Relaxed point defects in BiNaS2 (C2/c)

Each is one defect in a periodic cell, named by the atoms that it adds and removes. Nearby atoms may have rearranged, and its site needn't be the most stable one. Unless it was free, the lattice is the bulk crystal's, which may come from another functional.

One Bi vacancy (Bi15Na16S32, net moment 1 μB), relaxed in r2SCAN:
63
Lattice="-8.1075 8.1773 0.002 -8.1075 -8.1773 0.002 24.0649 0 11.6737" pbc="T T T"
S -3.02 -5.23 1.405
S 1.122 -1.18 1.381
S -7.032 -1.11 1.41
Bi -5.115 5.297 1.376
Na -5.07 -7.244 1.461
Na -1.046 -3.052 1.46
Bi -5.084 -2.88 1.547
Na -9.153 -2.804 1.462
S -3.213 -1.18 1.539
S -11.274 -1.11 1.515
Na -5.128 0.933 1.461
Bi -9.153 1.207 1.462
S -2.042 2.679 1.465
S -0.049 2.679 1.455
S -7.179 2.947 1.517
S 3.031 -2.976 4.28
Na 0.895 -0.994 4.341
S 7.087 1.155 4.286
S 3.056 5.27 4.321
Bi 0.925 -5.252 4.368
Bi 4.925 -1.198 4.387
Bi -3.103 -1.143 4.381
S -5.205 1.174 4.445
Na 4.956 3.1 4.368
Na 0.937 7.186 4.396
S -1.177 -2.955 4.475
S 2.843 1.144 4.452
Bi 0.712 2.773 4.477
Na -3.062 3.054 4.46
S -1.183 5.243 4.455
S -1.075 1.046 4.611
S 9.045 -5.172 7.206
S 4.948 -1.109 7.181
S 13.08 -1.125 7.223
Na 6.939 1.019 7.209
S 9.048 2.984 7.171
Na 2.879 -3.07 7.299
Na 10.987 -3.05 7.297
Bi 6.929 -2.849 7.305
Bi 2.879 1.202 7.299
Bi 10.987 1.225 7.297
Bi 6.937 5.328 7.291
Na 6.927 -7.158 7.387
S 4.818 -5.193 7.425
S 0.81 -1.109 7.417
S 8.894 -1.125 7.371
S 4.821 3.005 7.39
S 6.834 1.046 9.987
Bi 13.154 -5.405 10.119
S 15.049 -2.935 10.141
S 19.13 1.144 10.142
Na 8.821 3.054 10.138
S 15.043 5.222 10.121
Bi 17.049 -1.198 10.207
Bi 8.861 -1.143 10.217
Na 12.929 -0.991 10.2
S 10.964 1.174 10.153
Bi 12.941 2.926 10.229
Na 17.018 3.1 10.226
S 10.81 -2.907 10.275
S 14.886 1.155 10.308
S 10.835 5.201 10.316
Na 12.971 7.183 10.255
